Relaxed surfaces of TlBi7Ag8Cs16Cl48 (Fm-3m)

Miller indices refer to the conventional cell with roughly a = 21.3 Å. A slab's termination, or an adsorbate's site, needn't be the most stable one. Unless it was free, the lattice is the bulk crystal's, which may come from another functional.

A (111) slab (8 Ag, 7 Bi, 48 Cl, 16 Cs and 1 Tl atoms), relaxed in r2SCAN with the first 36 atoms held:
80
Lattice="15.2541 0 0 -7.627 13.2104 0 0 0 28.8349" pbc="T T F"
Cl 1.875 1.082 12.798
Cl 5.71 1.104 12.829
Cl 9.544 1.104 12.829
Cl 13.379 1.082 12.798
Cs 0 4.356 12.808
Cl 3.811 4.393 12.829
Cs 7.627 4.403 12.825
Cl 11.443 4.393 12.829
Cl -1.903 7.708 12.828
Cl 1.903 7.708 12.828
Cl 5.728 7.713 12.829
Cl 9.526 7.713 12.829
Cs -3.855 11.032 12.808
Cl 0 11.004 12.828
Cs 3.855 11.032 12.808
Cl 7.627 11.046 12.798
Ag 3.769 2.176 14.345
Ag 11.485 2.176 14.345
Ag 7.627 8.858 14.345
Ag 0 8.807 14.381
Cs 0 0 15.888
Cl 3.811 0.008 15.93
Cs 7.627 0.001 15.938
Cl 11.443 0.008 15.93
Cl 1.912 3.297 15.93
Cl 5.709 3.296 15.929
Cl 9.545 3.296 15.929
Cl 13.342 3.297 15.93
Cs -3.814 6.605 15.938
Cl 0 6.61 15.935
Cs 3.814 6.605 15.938
Cl 7.627 6.618 15.929
Cl -1.903 9.906 15.935
Cl 1.903 9.906 15.935
Cl 5.728 9.906 15.93
Cl 9.526 9.906 15.93
Cl -2.288 5.555 9.122
Cl 1.672 12.414 9.122
Ag -0.016 4.847 9.231
Ag 3.422 10.801 9.231
Cl 2.336 5.268 9.279
Cl 4.233 8.554 9.279
Cl -0.13 2.277 9.821
Cl 7.482 2.289 9.821
Cl 9.386 5.586 9.821
Cl -3.929 8.903 9.821
Cl -5.87 12.196 9.771
Cl -2.048 12.162 9.821
Cl 5.591 12.184 9.821
Cs 3.779 2.045 9.901
Cs 11.332 2.264 9.942
Cl 5.859 5.424 9.937
Cs 7.746 8.915 9.901
Cs -0.367 9.019 9.986
Tl 15.231 0.014 11.237
Bi 7.521 0.084 11.173
Bi 3.948 6.527 11.211
Bi 11.315 6.655 11.173
Bi -0.078 4.45 17.545
Bi 3.734 11.053 17.545
Bi 7.747 4.334 17.579
Bi -3.696 10.941 17.592
Cs 4.079 2.048 18.805
Cs 7.893 8.654 18.805
Cl 7.766 2.099 18.916
Cs 11.39 2.231 18.88
Cl 9.693 5.435 18.916
Cl -1.962 5.534 18.929
Cl -3.674 8.704 18.922
Cs -0.054 8.838 18.874
Cl -1.747 12.04 18.922
Cl 1.853 12.142 18.929
Cl -0.135 2.287 19.255
Cl 1.762 5.582 19.253
Cl 3.673 8.894 19.253
Cl 5.579 12.184 19.255
Ag 4.073 6.455 19.536
Ag -7.363 13.058 19.513
Cl 6.136 5.264 19.733
Cl -5.302 11.868 19.748

A (111) slab (8 Ag, 7 Bi, 48 Cl, 16 Cs and 1 Tl atoms), relaxed in r2SCAN with the first 40 atoms held:
80
Lattice="15.2541 0 0 -7.627 13.2104 0 0 0 27.3284" pbc="T T F"
Tl 0 0 11.304
Bi 7.627 0 11.304
Bi -3.814 6.605 11.304
Bi 3.814 6.605 11.304
Cl 1.875 1.082 12.835
Cl 13.379 1.082 12.835
Cs 0 4.356 12.844
Cs -3.855 11.032 12.844
Cs 3.855 11.032 12.844
Cl 7.627 11.046 12.835
Cl 5.71 1.104 12.865
Cl 9.544 1.104 12.865
Cl 3.811 4.393 12.865
Cs 7.627 4.403 12.861
Cl 11.443 4.393 12.865
Cl -1.903 7.708 12.864
Cl 1.903 7.708 12.864
Cl 5.728 7.713 12.865
Cl 9.526 7.713 12.865
Cl 0 11.004 12.864
Ag 3.769 2.176 14.381
Ag 11.485 2.176 14.381
Ag 0 8.807 14.417
Ag 7.627 8.858 14.381
Cs 0 0 15.924
Cl 3.811 0.008 15.966
Cs 7.627 0.001 15.975
Cl 11.443 0.008 15.966
Cl 1.912 3.297 15.966
Cl 5.709 3.296 15.965
Cl 9.545 3.296 15.965
Cl 13.342 3.297 15.966
Cs -3.814 6.605 15.975
Cl 0 6.61 15.971
Cs 3.814 6.605 15.975
Cl 7.627 6.618 15.965
Cl -1.903 9.906 15.971
Cl 1.903 9.906 15.971
Cl 5.728 9.906 15.966
Cl 9.526 9.906 15.966
Cl 0 1.932 9.261
Ag 0 4.297 9.255
Ag 7.627 4.403 9.297
Ag -3.906 11.062 9.255
Ag 3.906 11.062 9.255
Cl -5.954 12.244 9.261
Cl 5.954 12.244 9.261
Cl 7.627 1.977 9.371
Cl 5.525 5.617 9.371
Cl 9.729 5.617 9.371
Cl -2.006 5.665 9.475
Cl 2.006 5.665 9.475
Cl -3.724 8.641 9.475
Cl 3.724 8.641 9.475
Cl -1.718 12.115 9.475
Cl 1.718 12.115 9.475
Cs 3.68 2.125 9.972
Cs 11.574 2.125 9.972
Cs 0 8.807 10.01
Cs 7.627 8.961 9.972
Bi 7.627 4.403 17.749
Bi 0 4.402 17.76
Bi -3.815 11.009 17.76
Bi 3.815 11.009 17.76
Cs 3.796 2.192 18.919
Cs 11.458 2.192 18.919
Cs 0 8.807 18.9
Cs 7.627 8.827 18.919
Cl 0 2.184 19.092
Cl 7.627 2.184 19.071
Cl -1.928 5.512 19.08
Cl 1.928 5.512 19.08
Cl 5.705 5.513 19.071
Cl 9.549 5.513 19.071
Cl -3.818 8.785 19.08
Cl 3.818 8.785 19.08
Cl -5.736 12.119 19.092
Cl -1.89 12.124 19.08
Cl 1.89 12.124 19.08
Cl 5.736 12.119 19.092

A (110) slab (16 Ag, 14 Bi, 96 Cl, 32 Cs and 2 Tl atoms), relaxed in r2SCAN with the first 64 atoms held:
160
Lattice="15.2541 0 0 0 21.5725 0 0 0 31.6774" pbc="T T F"
Cl 3.811 2.685 13.924
Cs 7.627 2.696 13.921
Cl 11.443 2.685 13.924
Bi 3.814 5.393 13.922
Bi 11.441 5.393 13.922
Cs 0 8.09 13.922
Cl 3.816 8.101 13.919
Cs 7.627 8.119 13.881
Cl 11.438 8.101 13.919
Ag 3.858 10.786 13.877
Ag 11.396 10.786 13.877
Cs 0 13.482 13.922
Cl 3.816 13.472 13.919
Cs 7.627 13.454 13.881
Cl 11.438 13.472 13.919
Bi 3.814 16.179 13.922
Bi 11.441 16.179 13.922
Cl 3.811 18.887 13.924
Cs 7.627 18.876 13.921
Cl 11.443 18.887 13.924
Ag 3.769 0 13.966
Ag 11.485 0 13.966
Cs 0 2.668 13.963
Cs 0 18.905 13.963
Cl 5.71 0 15.823
Cl 9.544 0 15.823
Cl 1.899 5.39 15.836
Cl 5.724 5.393 15.832
Cl 9.53 5.393 15.832
Cl 13.355 5.39 15.836
Cl 1.918 10.786 15.817
Cl 5.715 10.786 15.818
Cl 9.539 10.786 15.818
Cl 13.336 10.786 15.817
Cl 1.899 16.183 15.836
Cl 5.724 16.179 15.832
Cl 9.53 16.179 15.832
Cl 13.355 16.183 15.836
Cl 1.875 0 15.86
Cl 13.379 0 15.86
Tl 0 0 17.735
Bi 7.627 0 17.735
Cl 0 2.651 17.735
Cs 3.772 2.668 17.735
Cl 7.627 2.702 17.735
Cs 11.482 2.668 17.735
Ag 0 5.33 17.735
Ag 7.627 5.393 17.735
Cl 0 8.074 17.735
Cs 3.813 8.09 17.735
Cl 7.627 8.084 17.735
Cs 11.441 8.09 17.735
Bi 0 10.786 17.735
Bi 7.627 10.786 17.735
Cl 0 13.499 17.735
Cs 3.813 13.482 17.735
Cl 7.627 13.488 17.735
Cs 11.441 13.482 17.735
Ag 0 16.242 17.735
Ag 7.627 16.179 17.735
Cl 0 18.921 17.735
Cs 3.772 18.905 17.735
Cl 7.627 18.871 17.735
Cs 11.482 18.905 17.735
Cl 1.985 0 8.276
Cl 5.646 0 8.294
Cl 9.608 0 8.294
Cl 13.269 0 8.276
Cl 2.135 10.786 8.388
Cl 13.119 10.786 8.388
Cl 7.627 7.675 9.582
Cl 7.627 13.898 9.582
Tl 7.627 10.786 9.723
Bi 0 0 9.913
Bi 7.627 0 9.944
Bi 0 10.786 9.937
Cl 0 2.806 10
Cl 0 7.988 10
Cl 0 13.584 10
Cl 0 18.766 10
Cl 7.627 2.784 10.064
Ag 7.627 5.291 10.095
Ag 7.627 16.281 10.095
Cl 7.627 18.788 10.064
Ag 0 5.388 10.246
Ag 0 16.185 10.246
Cs 3.82 2.402 10.298
Cs 11.434 2.402 10.298
Cs 3.82 19.17 10.298
Cs 11.434 19.17 10.298
Cs 3.839 8.254 10.368
Cs 11.415 8.254 10.368
Cs 3.839 13.318 10.368
Cs 11.415 13.318 10.368
Cl 2.03 5.407 11.862
Cl 13.225 5.407 11.862
Cl 5.696 10.786 11.889
Cl 9.558 10.786 11.889
Cl 2.03 16.166 11.862
Cl 13.225 16.166 11.862
Cl 5.683 5.394 11.99
Cl 9.571 5.394 11.99
Cl 5.683 16.178 11.99
Cl 9.571 16.178 11.99
Cl 1.874 0 12.073
Cl 5.738 0 12.084
Cl 9.516 0 12.084
Cl 13.381 0 12.073
Cl 1.826 10.786 12.068
Cl 13.429 10.786 12.068
Cl 1.911 5.284 19.529
Cl 5.673 5.32 19.516
Cl 9.581 5.32 19.516
Cl 13.343 5.284 19.529
Cl 5.682 10.786 19.532
Cl 9.572 10.786 19.532
Cl 1.911 16.288 19.529
Cl 5.673 16.252 19.516
Cl 9.581 16.252 19.516
Cl 13.343 16.288 19.529
Cl 1.816 0 19.63
Cl 13.438 0 19.63
Cl 5.796 0 19.674
Cl 9.458 0 19.674
Cl 1.886 10.786 19.793
Cl 13.368 10.786 19.793
Ag 3.766 0 21.403
Ag 11.488 0 21.403
Cs 0 2.889 21.371
Cs 7.627 3.035 21.4
Cs 0 7.738 21.411
Cl 3.682 7.995 21.407
Cl 11.572 7.995 21.407
Cl 3.682 13.577 21.407
Cl 11.572 13.577 21.407
Cs 0 13.835 21.411
Cs 7.627 18.538 21.4
Cs 0 18.683 21.371
Ag 3.804 10.786 21.482
Ag 11.45 10.786 21.482
Cl 3.814 2.473 21.629
Cl 11.441 2.473 21.629
Cl 3.814 19.099 21.629
Cl 11.441 19.099 21.629
Bi 3.813 5.363 21.666
Bi 11.441 5.363 21.666
Bi 3.813 16.209 21.666
Bi 11.441 16.209 21.666
Cs 7.627 8.305 22.005
Cs 7.627 13.267 22.005
Cl 5.453 10.786 23.219
Cl 9.801 10.786 23.219
Cl 1.833 5.335 23.308
Cl 13.421 5.335 23.308
Cl 5.762 5.434 23.326
Cl 9.492 5.434 23.326
Cl 5.762 16.138 23.326
Cl 9.492 16.138 23.326
Cl 1.833 16.238 23.308
Cl 13.421 16.238 23.308

A (311) slab (16 Ag, 14 Bi, 96 Cl, 32 Cs and 2 Tl atoms), relaxed in r2SCAN with the first 60 atoms held:
160
Lattice="15.2541 0 0 -7.627 25.296 0 0 0 30.1974" pbc="T T F"
Cl 0 3.443 13.097
Cs 3.813 3.45 13.082
Cl 7.627 3.447 13.088
Cs 11.441 3.45 13.082
Cl -1.917 9.769 13.081
Cl 1.917 9.769 13.081
Cl 5.752 9.802 13.096
Cl 9.502 9.802 13.096
Cs 7.627 16.048 13.092
Cl -3.816 16.091 13.092
Cs 0 16.098 13.083
Cl 3.816 16.091 13.092
Cl -5.724 22.418 13.081
Cl -1.899 22.416 13.076
Cl 1.899 22.416 13.076
Cl 5.724 22.418 13.081
Bi 0 11.498 13.896
Tl 7.627 11.498 13.896
Bi -3.814 24.146 13.896
Bi 3.814 24.146 13.896
Cl 1.899 0.581 14.715
Cl 5.724 0.578 14.711
Cl 9.53 0.578 14.711
Cl 13.355 0.581 14.715
Cs 0 6.899 14.708
Cl 3.816 6.906 14.7
Cs 7.627 6.948 14.7
Cl 11.438 6.906 14.7
Cl -1.917 13.228 14.711
Cl 1.917 13.228 14.711
Cl 5.752 13.194 14.695
Cl 9.502 13.194 14.695
Cs -3.813 19.547 14.709
Cs 3.813 19.547 14.709
Cl 7.627 19.549 14.704
Cl 0 19.554 14.694
Ag 7.627 2.3 15.522
Ag -3.858 14.908 15.503
Ag 3.858 14.908 15.503
Ag 0 2.273 15.579
Cl 1.899 4.016 16.335
Cl 5.724 4.021 16.333
Cl 9.53 4.021 16.333
Cl 13.355 4.016 16.335
Cl 0 10.346 16.34
Cs 3.855 10.361 16.309
Cl 7.627 10.368 16.294
Cs 11.399 10.361 16.309
Cl -1.918 16.662 16.33
Cl 1.918 16.662 16.33
Cl 5.715 16.663 16.331
Cl 9.539 16.663 16.331
Cl -3.816 22.994 16.346
Cs 0 22.996 16.335
Cl 3.816 22.994 16.346
Cs 7.627 23.021 16.379
Bi 3.814 5.749 17.148
Bi 11.441 5.749 17.148
Bi 0 18.397 17.148
Bi 7.627 18.397 17.148
Cl 0 5.927 8.259
Cl 7.627 5.936 8.258
Cl -3.831 18.85 8.388
Cl 3.831 18.85 8.388
Cs 0 18.733 8.515
Cs 7.627 18.703 8.529
Cs 3.816 5.769 8.72
Cs 11.438 5.769 8.72
Cl -1.952 15.737 9.186
Cl 1.952 15.737 9.186
Cl 5.648 15.684 9.199
Cl 9.606 15.684 9.199
Cl 3.845 9.295 9.74
Cl 11.409 9.295 9.74
Cl 0 21.873 9.8
Cl 7.627 21.855 9.804
Cl 1.921 2.884 9.873
Cl 5.702 2.869 9.855
Cl 9.552 2.869 9.855
Cl 13.333 2.884 9.873
Ag 0 14.391 9.878
Ag 7.627 14.393 9.91
Cs 0 8.893 10.116
Cs 7.627 8.919 10.143
Cs -3.823 21.873 10.167
Cs 3.823 21.873 10.167
Bi 7.627 4.503 10.545
Bi -3.816 17.292 10.534
Bi 3.816 17.292 10.534
Bi 0 4.521 10.569
Cl 0 12.333 11.152
Cl 7.627 12.379 11.258
Cs 0 0.069 11.489
Cs 7.627 0.054 11.475
Cl 5.737 18.835 11.528
Cl 9.517 18.835 11.528
Cl -1.903 18.853 11.52
Cl 1.903 18.853 11.52
Cl -3.815 25.217 11.458
Cl 3.815 25.217 11.458
Cl 1.925 6.319 11.598
Cl 5.726 6.29 11.607
Cl 9.528 6.29 11.607
Cl 13.329 6.319 11.598
Cs 3.864 12.356 11.576
Cs 11.39 12.356 11.576
Ag 3.87 8.141 12.062
Ag 11.384 8.141 12.062
Ag 0 20.762 12.148
Ag 7.627 20.759 12.158
Cs 3.833 1.012 17.727
Cs 11.421 1.012 17.727
Cl -1.836 7.433 17.912
Cl 1.836 7.433 17.912
Cl -5.637 20.108 17.945
Cl -1.989 20.121 17.942
Cl 1.989 20.121 17.942
Cl 5.637 20.108 17.945
Cl 7.627 1.006 18.045
Cl 5.808 7.357 17.992
Cl 9.447 7.357 17.992
Cl -3.815 13.638 17.985
Cl 3.815 13.638 17.985
Cs 7.627 13.697 18.121
Cs 0 13.731 18.175
Cl 0 1.382 18.277
Ag 7.627 9.289 18.68
Ag -3.838 21.856 18.729
Ag 3.838 21.856 18.729
Ag 0 9.283 18.789
Cs 0 4.792 19.298
Cs 7.627 4.563 19.4
Cl -1.923 10.898 19.41
Cl 1.923 10.898 19.41
Cl 5.712 10.886 19.41
Cl 9.542 10.886 19.41
Cs -3.815 17.097 19.455
Cs 3.815 17.097 19.455
Cl 0 17.212 19.468
Cl 7.627 17.204 19.463
Cl -5.75 23.559 19.452
Cl -1.952 23.639 19.47
Cl 1.952 23.639 19.47
Cl 5.75 23.559 19.452
Cl 3.626 4.494 19.691
Cl 11.628 4.494 19.691
Tl 7.627 25.085 20.333
Bi 3.827 12.681 20.392
Bi 11.427 12.681 20.392
Bi 0 25.23 20.36
Cl 5.814 1.836 21.025
Cl 9.44 1.836 21.025
Ag 3.278 2.425 20.972
Ag 11.976 2.425 20.972
Cl -2.007 14.413 20.985
Cl 2.007 14.413 20.985
Cl 5.65 14.41 20.96
Cl 9.604 14.41 20.96
Cl 1.737 0.878 21.967
Cl 13.517 0.878 21.967

A (100) slab (8 Ag, 7 Bi, 48 Cl, 16 Cs and 1 Tl atoms), relaxed in r2SCAN with the first 40 atoms held:
80
Lattice="15.2541 0 0 0 15.2541 0 0 0 24.5148" pbc="T T F"
Ag 0 0 10.869
Ag 7.627 0 10.932
Cl 1.899 1.899 10.928
Cl 5.724 1.903 10.932
Cl 9.53 1.903 10.932
Cl 13.355 1.899 10.928
Bi 3.814 3.814 10.932
Bi 11.441 3.814 10.932
Cl 1.903 5.724 10.932
Cl 5.728 5.728 10.935
Cl 9.526 5.728 10.935
Cl 13.351 5.724 10.932
Ag 0 7.627 10.932
Cl 1.903 9.53 10.932
Cl 5.728 9.526 10.935
Cl 9.526 9.526 10.935
Cl 13.351 9.53 10.932
Bi 3.814 11.441 10.932
Bi 11.441 11.441 10.932
Cl 1.899 13.355 10.928
Cl 5.724 13.351 10.932
Cl 9.53 13.351 10.932
Cl 13.355 13.355 10.928
Ag 7.627 7.627 10.994
Cl 0 0 13.612
Cs 3.813 0 13.629
Cl 7.627 0 13.623
Cs 11.441 0 13.629
Cs 0 3.813 13.629
Cl 3.816 3.816 13.639
Cl 11.438 3.816 13.639
Cl 0 7.627 13.623
Cs 0 11.441 13.629
Cl 3.816 11.438 13.639
Cl 11.438 11.438 13.639
Cs 7.627 3.855 13.657
Cs 3.855 7.627 13.657
Cl 7.627 7.627 13.673
Cs 11.399 7.627 13.657
Cs 7.627 11.399 13.657
Cl 0 0 8.219
Cl 3.814 3.814 8.203
Cl 11.44 3.814 8.203
Cl 3.814 11.44 8.203
Cl 11.44 11.44 8.203
Cl 7.627 0 8.269
Cl 0 7.627 8.269
Cl 7.627 7.627 8.316
Cs 3.822 0 8.543
Cs 11.432 0 8.543
Cs 0 3.822 8.543
Cs 0 11.432 8.543
Cs 7.627 3.827 8.559
Cs 3.827 7.627 8.559
Cs 11.427 7.627 8.559
Cs 7.627 11.427 8.559
Cl 1.911 1.911 16.108
Cl 5.726 1.913 16.133
Cl 9.529 1.913 16.133
Cl 13.343 1.911 16.108
Cl 1.913 5.726 16.133
Cl 13.342 5.726 16.133
Cl 1.913 9.529 16.133
Cl 13.342 9.529 16.133
Cl 1.911 13.343 16.108
Cl 5.726 13.342 16.133
Cl 9.529 13.342 16.133
Cl 13.343 13.343 16.108
Bi 0 0 16.191
Bi 7.627 0 16.204
Bi 0 7.627 16.204
Ag 3.886 3.886 16.268
Ag 11.368 3.886 16.268
Tl 7.627 7.627 16.265
Ag 3.886 11.368 16.268
Ag 11.368 11.368 16.268
Cl 5.771 5.771 16.384
Cl 9.483 5.771 16.384
Cl 5.771 9.483 16.384
Cl 9.483 9.483 16.384
